Relaxed structures: amorphous Al57Zr22Hf21 oxide

A learned potential made each cell by melting and quenching, and DFT then relaxed it at 0 K.

A cell of the glass, with its volume free (Al22Hf8O65Zr8), relaxed in r2SCAN+rVV10:
103
Lattice="10.5438 0 0 0 10.5438 0 0 0 10.5438" pbc="T T T"
Al 1.384 0.21 0.111
O 9.64 3.648 0.146
O 1.867 4.014 0.193
O 3.303 6.905 0.246
O 6.888 3.763 0.563
O 4.97 9.714 0.61
O 8.16 1.306 0.662
Al 3.159 2.812 0.768
Zr 1.279 7.634 0.863
O 9.768 8.296 0.928
O 0.229 1.384 0.983
Zr 8.336 5.121 1.094
Zr 5.174 6.808 1.133
O 7.388 7.139 1.061
Zr 6.118 0.93 1.187
O 4.796 2.55 1.379
Hf 0.439 3.494 1.773
O 10.102 5.458 1.948
O 2.158 9.87 1.897
Al 9.276 0.905 2.045
O 5.056 5.165 2.021
Al 3.938 9.6 2.034
Al 6.025 3.626 2.246
O 2.277 2.901 2.363
Hf 8.503 8.46 2.534
O 7.666 10.321 2.507
O 1.681 6.981 2.62
O 4.516 8.082 2.783
O 4.745 0.324 2.931
O 6.679 2.065 2.921
O 9.594 2.403 3.006
O 7.469 4.628 2.956
O 10.126 10.137 2.956
Al 1.293 10.314 3.42
Al 0.475 6.091 3.53
O 6.985 7.29 3.469
O 0.697 4.361 3.689
O 9.767 7.47 3.689
Al 6.914 0.612 4.02
O 2.238 1.073 4.162
Al 5.587 8.036 4.219
Al 7.174 5.742 4.259
Al 4.102 1.042 4.443
Hf 2.041 3.125 4.468
O 4.089 2.833 4.587
O 6.465 9.502 4.608
Al 9.259 2.433 4.751
O 1.453 9.21 4.785
O 5.62 5.324 4.931
Al 0.116 8.159 5.049
O 8.313 0.981 5.095
O 5.777 1.119 5.38
O 0.847 6.586 5.366
O 0.301 2.522 5.539
O 2.736 4.808 5.487
O 3.824 10.136 5.499
O 8.106 6.201 5.67
O 8.121 3.345 5.793
O 5.23 7.922 6.003
Zr 4.581 4.162 6.067
Al 5.468 9.816 6.06
O 9.542 8.729 6.225
Al 2.318 9.707 6.325
Al 2.14 6.165 6.569
Al 8.077 4.773 6.75
O 0.896 0.137 6.932
Zr 7.25 1.534 6.901
O 2.621 2.385 7.034
Al 8.951 7.25 7.048
Al 0.911 1.931 7.078
O 2.359 8.023 7.217
O 5.325 2.688 7.483
O 6.471 4.976 7.5
O 9.483 5.515 7.477
O 3.883 5.742 7.522
O 6.148 10.334 7.58
Hf 5.595 6.902 7.737
O 8.798 0.584 7.818
Al 10.072 9.837 7.766
O 1.576 5.199 7.976
O 7.466 7.521 8.024
O 3.258 10.352 7.991
O 0.12 2.811 8.398
Hf 3.784 1.656 8.517
O 7.797 2.875 8.516
O 9.89 8.19 8.506
Al 3.034 8.774 8.728
O 4.776 8.389 8.876
Hf 10.43 4.81 9.083
Zr 6.078 3.832 9.246
Al 5.775 9.882 9.33
O 0.051 0.093 9.415
Hf 2.922 5.34 9.519
Zr 9.325 1.695 9.6
O 4.001 3.541 9.596
O 5.543 1.169 9.673
O 5.431 5.829 9.723
O 8.747 5.876 9.822
Hf 8.457 7.936 9.866
O 0.966 6.232 10.069
O 2.007 9.115 10.088
O 7.317 9.511 10.054
O 2.696 1.379 10.289

A cell of the glass, with its volume free (Al20Hf8O62Zr8), relaxed in r2SCAN+rVV10:
98
Lattice="10.4381 0 0 0 10.4381 0 0 0 10.4381" pbc="T T T"
O 4.053 1.39 0.092
O 7.335 5.246 0.092
O 7.814 8.21 0.1
O 0.826 9.378 0.092
Zr 6.127 1.748 0.252
Al 8.433 6.578 0.289
O 5.156 3.779 0.54
O 8.999 0.296 0.823
O 0.641 6.722 0.784
O 1.4 1.24 1.108
Zr 2.222 8.044 1.122
O 6.033 10.302 1.128
Al 1.286 3.004 1.218
Al 4.307 10.183 1.268
Hf 8.28 3.839 1.41
Al 0.137 0.011 1.657
O 9.043 5.764 1.708
O 10.111 3.16 1.863
Hf 7.653 9.315 1.853
O 7.013 2.308 2.035
Al 5.234 4.379 2.222
O 3.845 8.761 2.326
O 6.735 7.731 2.479
O 3.937 0.793 2.68
O 6.888 4.701 2.73
O 9.496 8.723 2.653
O 1.371 9.449 2.719
O 2.078 3.28 2.777
O 1.977 6.752 2.826
Hf 10.381 6.565 2.935
O 4.563 5.807 3.044
O 10.264 0.789 3.43
Al 3.403 2.306 3.352
O 4.887 3.166 3.517
O 7.131 0.478 3.922
Zr 3.01 9.843 3.891
Hf 0.35 2.657 4.032
O 10.419 4.808 3.965
Al 3.228 6.455 3.979
Hf 6.369 6.48 3.996
Hf 6.852 2.479 4.08
O 8.426 6.546 4.234
Al 10.343 9.498 4.152
O 8.782 3.037 4.413
O 2.413 1.54 4.578
O 0.216 7.556 4.843
O 3.4 8.056 4.836
Al 8.806 4.833 4.861
O 6.325 8.405 4.951
O 6.978 4.635 5.156
O 8.972 9.242 5.316
Al 7.34 9.826 5.25
O 2.385 5.859 5.433
O 1.319 9.705 5.366
O 5.057 6.38 5.735
Al 8.993 7.417 5.737
O 3.869 10.194 5.996
O 6.406 2.3 6.116
O 0.566 2.263 6.197
Zr 1.7 7.754 6.227
O 9.38 5.678 6.325
Hf 4.953 8.465 6.405
Zr 2.19 0.905 6.543
Al 6.164 4.028 6.587
Al 3.622 5.537 6.667
O 4.427 3.996 6.871
O 6.642 10.149 6.863
O 7.972 7.635 7.188
O 3.437 7.301 7.386
Al 6.863 1.44 7.616
O 8.582 1.856 7.769
Al 10.183 2.568 7.778
O 7.252 4.663 7.867
Al 8.879 5.336 7.944
O 0.787 7.483 8.02
O 1.683 9.944 8.004
O 2.487 5.004 8.061
O 2.853 1.931 8.174
O 10.221 4.218 8.388
O 5.439 8.235 8.472
Zr 7.44 8.9 8.586
O 5.739 2.754 8.743
O 9.277 9.776 8.652
Al 0.375 9.02 8.838
Hf 3.687 3.633 8.981
O 4.924 5.435 9.012
Al 4.226 7.048 8.993
O 7.033 0.512 9.219
O 0.258 1.575 9.178
O 9.39 6.351 9.287
Al 6.347 4.422 9.404
Zr 1.042 5.693 9.432
Al 8.932 1.041 9.536
Zr 2.223 0.653 9.77
O 2.874 6.833 10.061
O 8.014 2.704 10.196
O 2.013 3.907 10.336
O 3.346 9.451 10.403

A cell of the glass, with its volume free (Al22Hf8O65Zr8), relaxed in r2SCAN+rVV10:
103
Lattice="10.5054 0 0 0 10.5054 0 0 0 10.5054" pbc="T T T"
O 9.287 3.354 0.046
O 3.424 7.447 0.235
Al 10.335 6.721 0.269
Al 5.613 5.682 0.362
O 10.287 0.584 0.683
Al 2.92 4.159 0.741
O 7.292 5.214 0.711
O 7.583 10.477 0.762
O 3.982 2.704 1.035
Al 0.228 3.829 1.075
Zr 8.588 1.76 1.176
O 3.2 9.7 1.214
O 1.085 7.298 1.347
O 4.272 5.231 1.415
O 9.901 5.455 1.456
Al 2.606 8.103 1.811
Zr 4.094 0.86 2.074
O 1.765 4.292 2.135
O 5.631 9.135 2.078
O 10.385 2.535 2.39
O 9.802 9.061 2.356
Hf 7.779 9.214 2.388
O 2.183 1.416 2.605
O 7.756 3.101 2.608
Hf 7.924 5.197 2.648
Zr 0.382 0.221 2.68
O 8.356 7.2 2.788
O 3.774 7.387 3.036
O 8.486 0.628 3.096
O 5.723 1.317 3.096
Al 4.435 5.713 3.108
Zr 10.49 7.089 3.141
Al 1.45 2.916 3.192
O 1.551 8.904 3.21
O 6.15 5.601 3.368
Al 7.241 1.825 3.727
O 3.709 10.294 3.945
O 9.514 5.092 4.026
Hf 4.999 8.751 4.065
O 7.011 8.878 4.278
O 3.663 4.896 4.445
O 1.421 6.481 4.434
O 0.634 0.359 4.752
O 1.787 2.837 4.93
Al 1.183 9.184 4.926
O 10.146 8.271 4.979
O 7.226 2.244 5.432
O 4.725 7.143 5.437
Al 3.794 0.53 5.536
Al 3.27 3.577 5.485
O 4.371 2.201 5.634
O 9.844 2.511 5.775
O 7.853 6.063 5.796
Hf 2.777 6.538 5.78
Zr 8.336 8.163 5.753
Zr 9.3 4.466 5.913
O 5.048 9.922 5.995
O 2.298 8.607 6.134
Al 0.923 1.648 6.186
Al 5.869 2.447 6.54
O 7.916 10.087 6.464
O 2.46 0.611 6.667
Zr 6.025 6.099 6.668
O 2.954 4.61 6.883
O 0.154 5.478 6.872
Hf 8.593 1.421 7.035
O 5.541 4.09 7.03
O 6.638 8.015 7.12
Al 6.277 9.848 7.213
O 10.422 0.613 7.383
O 9.176 7.816 7.613
O 8.282 3.416 7.663
O 6.326 1.206 7.752
O 1.199 3.003 7.787
O 2.027 6.671 7.754
Al 2.335 9.665 7.823
Al 0.262 7.122 7.94
Al 1.426 4.805 8.131
O 4.611 6.248 8.147
Al 4.215 4.424 8.333
O 7.367 5.837 8.501
O 0.894 8.731 8.531
O 3.681 8.827 8.656
O 3.827 2.638 8.79
O 8.567 0.733 9.037
Al 3.25 6.998 9.037
O 6.418 9.488 9.018
Al 2.09 2.21 9.084
Zr 7.619 7.717 9.082
O 1.809 0.477 9.192
O 0.227 5.888 9.298
Hf 10.395 10.309 9.305
Hf 7.707 4.075 9.485
O 2.858 5.044 9.503
Al 6.865 0.578 9.691
O 5.485 4.276 9.704
Al 5.015 2.46 10.147
O 6.877 2.325 10.272
O 9.214 8.027 10.285
O 5.076 0.63 10.439
O 6.02 7.362 10.437
O 1.508 3.174 10.47
Hf 4.741 9.028 10.482

A cell of the glass, with its volume free (Al20Hf7O62Zr9), relaxed in r2SCAN+rVV10:
98
Lattice="10.6307 0 0 0 10.6307 0 0 0 10.6307" pbc="T T T"
O 9.125 0.774 0.073
O 10.555 4.787 0.131
O 4.622 3.118 0.297
Al 7.57 7.287 0.54
Zr 6.414 2.171 0.67
O 10.328 8.473 0.662
O 1.351 0.595 0.885
Hf 2.832 2.339 0.854
O 3.726 9.901 0.912
Al 10.497 1.588 1.038
O 1.064 6.456 1.43
O 4.26 6.939 1.489
Al 0.589 4.776 1.746
O 6.626 0.615 1.849
O 1.068 3.036 1.865
O 7.026 7.76 2.174
Al 0.409 7.889 2.2
O 6.785 3.279 2.295
O 9.503 1.685 2.456
O 3.567 1.621 2.613
Zr 2.755 10.284 2.556
O 9.634 7.162 2.91
Zr 5.005 7.497 3.145
O 3.949 4.166 3.217
O 1.533 8.712 3.223
O 10.41 4.66 3.322
Al 5.742 4.104 3.356
Zr 7.68 0.85 3.493
Al 8.235 8.068 3.467
O 4.315 9.401 3.481
O 8.555 9.743 3.562
O 1.234 0.975 3.769
Hf 10.605 2.633 3.841
O 5.957 5.761 3.897
Al 3.751 2.524 4.183
O 3.247 6.756 4.215
Al 9.754 6.017 4.373
O 8.707 2.375 4.705
Al 3.619 5.137 4.747
O 5.454 2.998 4.761
O 8.173 6.893 4.832
O 6.358 0.308 4.917
Al 2.004 7.811 4.939
O 0.461 6.94 5.119
O 3.533 1.129 5.293
O 2.675 3.688 5.259
O 5.615 8.076 5.345
Zr 4.765 10.019 5.505
O 2.597 9.357 5.592
Hf 1.485 0.418 5.679
O 0.427 2.51 5.835
O 9.746 4.95 5.88
Hf 6.51 6.398 5.926
O 4.765 5.307 6.135
O 10.465 10.12 6.091
Zr 8.875 3.134 6.55
Al 1.982 3.121 6.846
Zr 5.426 3.387 6.816
O 7.276 4.521 6.759
O 2.227 7.011 6.765
Hf 0.244 6.228 7.058
O 6.873 1.99 7.177
Al 9.487 10.375 7.444
O 1.74 1.373 7.527
O 9.482 7.459 7.647
O 7.829 9.769 7.64
O 5.042 10.272 7.552
O 9.253 1.458 7.844
O 3.606 3.232 7.756
O 1.142 4.4 7.77
Al 6.591 0.429 7.926
O 6.916 6.816 7.93
Al 8.022 8.109 8.342
O 9.307 3.976 8.504
Zr 2.795 7.405 8.585
O 5.713 4.157 8.784
O 2.548 9.439 8.847
O 10.321 9.887 8.95
Hf 7.505 5.008 9.05
O 0.974 6.775 9.133
Zr 1.43 0.419 9.234
Al 9.106 2.242 9.425
Al 0.705 3.975 9.438
Al 3.981 3.998 9.369
O 3.739 5.784 9.442
O 4.649 8.128 9.53
O 6.135 0.665 9.652
Hf 4.429 10.132 9.689
O 3.221 1.188 9.829
O 0.215 2.295 9.926
O 7.864 8.716 10.077
O 7.802 3.14 10.205
O 2.335 3.784 10.156
O 8.796 6.391 10.236
Al 9.333 9.672 10.421
Al 4.798 6.674 10.518
O 6.419 6.08 10.582
Al 10.552 6.627 10.552

A cell of the glass, with its volume free (Al22Hf8O65Zr8), relaxed in r2SCAN+rVV10:
103
Lattice="10.5207 0 0 0 10.5207 0 0 0 10.5207" pbc="T T T"
O 0.666 8.277 0.112
O 7.22 4.726 0.266
O 9.03 9.65 0.276
Zr 5.887 3.058 0.387
Hf 3.074 5.508 0.423
O 5.47 6.685 0.604
Al 7.356 9.354 0.573
O 4.415 9.185 0.738
O 10.129 3.859 0.859
Al 9.591 7.99 0.893
O 4.482 4.307 1.24
Hf 2.44 8.765 1.173
Al 8.459 4.138 1.431
O 7.7 7.752 1.391
O 1.261 10.463 1.429
O 7.536 2.664 1.673
O 6.537 10.329 1.719
O 5.097 2.018 1.946
O 2.101 4.507 2.122
O 2.684 6.89 2.059
Al 0.592 3.621 2.318
Al 4.922 9.773 2.367
Zr 6.445 6.62 2.593
O 10.119 8.206 2.566
O 8.025 5.27 2.71
O 0.844 1.982 2.761
O 3.188 9.794 2.821
Al 1.942 0.562 3.009
Zr 6.906 1.333 3.093
Hf 4.073 3.469 3.112
O 8.802 0.275 3.252
O 5.529 8.281 3.256
O 9.793 3.698 3.522
Al 2.29 5.882 3.518
O 5.073 5.426 3.644
O 3.111 1.715 3.887
O 5.431 0.166 3.959
O 0.67 6.014 4.176
O 8.148 7.232 4.209
Zr 9.297 8.924 4.174
Hf 10 1.625 4.288
O 0.935 0.098 4.42
O 2.712 4.258 4.447
Hf 9.257 5.524 4.427
O 5.432 2.77 4.46
O 7.856 1.895 4.878
Al 5.733 9.04 4.862
O 3.069 6.717 5.009
Al 4.755 6.223 5.254
Hf 4.126 1.094 5.509
O 0.215 8.225 5.543
O 7.289 9.577 5.549
O 8.221 4.345 5.804
O 5.835 7.503 5.79
O 4.354 9.619 5.831
O 9.558 0.238 5.889
O 0.421 2.786 5.907
Al 2.098 3.506 5.897
Zr 6.56 3.298 6.093
Al 7.838 0.618 6.318
Zr 1.396 6.599 6.294
O 5.312 5.01 6.386
O 10.162 5.437 6.387
Hf 0.785 9.914 6.484
O 5.946 1.351 6.63
O 3.449 2.684 6.717
Al 9.594 3.576 6.835
O 2.489 0.384 6.991
O 2.151 4.774 7.133
O 8.38 2.217 7.306
O 8.647 7.627 7.255
O 2.255 8.348 7.282
Al 3.78 9.278 7.445
Zr 6.916 8.402 7.515
O 7.714 10.347 7.971
Al 5.601 5.15 8.122
O 6.072 3.434 8.162
O 4.82 8.044 8.193
Zr 9.378 6.133 8.316
O 0.697 6.801 8.335
O 4.467 0.133 8.402
Al 5.374 1.665 8.369
O 0.189 9.616 8.369
Al 3.023 3.852 8.477
O 9.851 4.058 8.525
O 6.945 6.185 8.551
Al 2.85 0.893 8.845
Al 8.16 1.313 8.866
Al 1.511 8.242 9.004
O 4.178 5.084 9.116
O 1.337 1.743 9.338
O 3.927 2.388 9.276
O 6.601 1.516 9.692
O 6.683 8.456 9.736
O 2.316 9.861 9.654
Al 0.258 3.173 9.777
O 9.507 1.68 9.896
O 1.851 4.246 9.856
O 2.999 7.402 10.025
Al 4.822 8.015 9.986
Hf 0.261 0.055 10.182
O 9.041 6.672 10.248
Al 7.179 6.574 10.323

A cell of the glass, with its volume free (Al22Hf8O65Zr8), relaxed in r2SCAN+rVV10:
103
Lattice="10.5519 0 0 0 10.5519 0 0 0 10.5519" pbc="T T T"
Al 4.834 6.17 0.106
Hf 1.364 10.314 0.237
Al 4.063 1.869 0.281
O 7.828 1.857 0.326
O 3.045 5.942 0.313
O 8.832 7.325 0.325
O 7.143 9.325 0.298
O 2.406 8.511 0.478
Al 6.932 7.657 0.889
Al 3.3 4.231 1.079
O 0.409 6.362 1.098
O 9.913 9.897 1.095
Zr 6.794 3.723 1.171
O 5.16 7.559 1.184
Hf 6.499 0.469 1.262
O 5.038 4.751 1.271
O 5.442 2.201 1.423
Al 2.087 6.586 1.626
Al 3.83 8.594 1.602
O 2.979 2.512 1.679
O 10.34 3.284 1.696
O 4.624 10.082 2.053
O 1.536 0.128 2.287
O 7.919 5.124 2.347
Hf 9.362 6.713 2.302
O 2.197 4.926 2.359
O 7.623 7.689 2.589
Al 10.511 9.948 2.711
O 7.575 2.534 2.85
Al 0.753 4.114 2.838
O 2.894 7.629 2.822
O 6.957 10.416 3.102
O 10.274 8.263 3.387
Hf 2.838 1.668 3.549
O 10.179 5.267 3.752
Al 5.204 9.99 3.829
O 1.155 2.86 3.942
O 9.642 0.197 4.013
Al 7.987 1.089 3.994
O 4.74 1.169 4.087
Zr 8.137 4.113 4.091
O 5.443 8.191 4.185
Al 7.059 7.637 4.271
O 8.896 2.44 4.928
O 3.528 3.09 4.93
Zr 3.425 7.545 4.93
O 3.729 9.588 4.892
O 7.474 6.033 5.026
O 1.702 0.711 5.057
O 6.499 3.698 5.114
O 2.021 5.856 5.134
O 4.533 5.76 5.219
O 6.953 0.725 5.411
Al 0.329 5.673 5.423
Zr 10.152 8.963 5.442
Zr 0.18 1.973 5.483
O 7.941 8.568 5.532
Al 3.217 4.628 5.707
O 1.512 8.7 5.663
Zr 5.287 2.08 5.882
Al 6 5.189 5.999
O 9.877 6.977 6.009
Al 2.625 10.209 6.14
O 0.129 4.155 6.257
O 9.693 0.132 6.644
O 3.85 0.903 6.816
Al 8.255 6.987 6.911
O 3.544 7.481 7.021
Hf 7.436 10.098 7.013
O 5.112 3.922 7.065
O 6.487 6.438 7.272
O 2.643 4.26 7.404
O 5.764 9.127 7.444
O 0.717 2.028 7.45
O 6.212 1.236 7.677
Al 1.003 3.76 7.762
Al 5.091 7.437 7.943
O 2.486 9.759 7.888
O 8.494 8.413 7.996
Al 9.838 1.158 8.163
O 8.741 5.771 8.214
O 8.767 2.565 8.481
Al 4.094 4.266 8.478
O 1.053 6.482 8.47
Hf 4.453 10.446 8.501
O 8.261 0.236 8.807
Hf 2.353 7.97 8.782
O 4.542 5.913 8.887
Al 7.13 1.929 9.085
Al 7.411 5.121 9.199
O 4.329 8.473 9.282
O 0.459 4.077 9.416
O 0.482 8.921 9.449
O 6.455 3.633 9.483
Hf 10.2 5.94 9.686
O 0.088 1.059 9.783
Zr 9.032 9.19 9.87
O 5.496 0.903 9.963
O 3.648 3.391 9.955
O 3.058 0.591 10.109
O 6.624 6.286 10.284
Zr 9.728 2.795 10.491
O 8.625 4.561 10.472
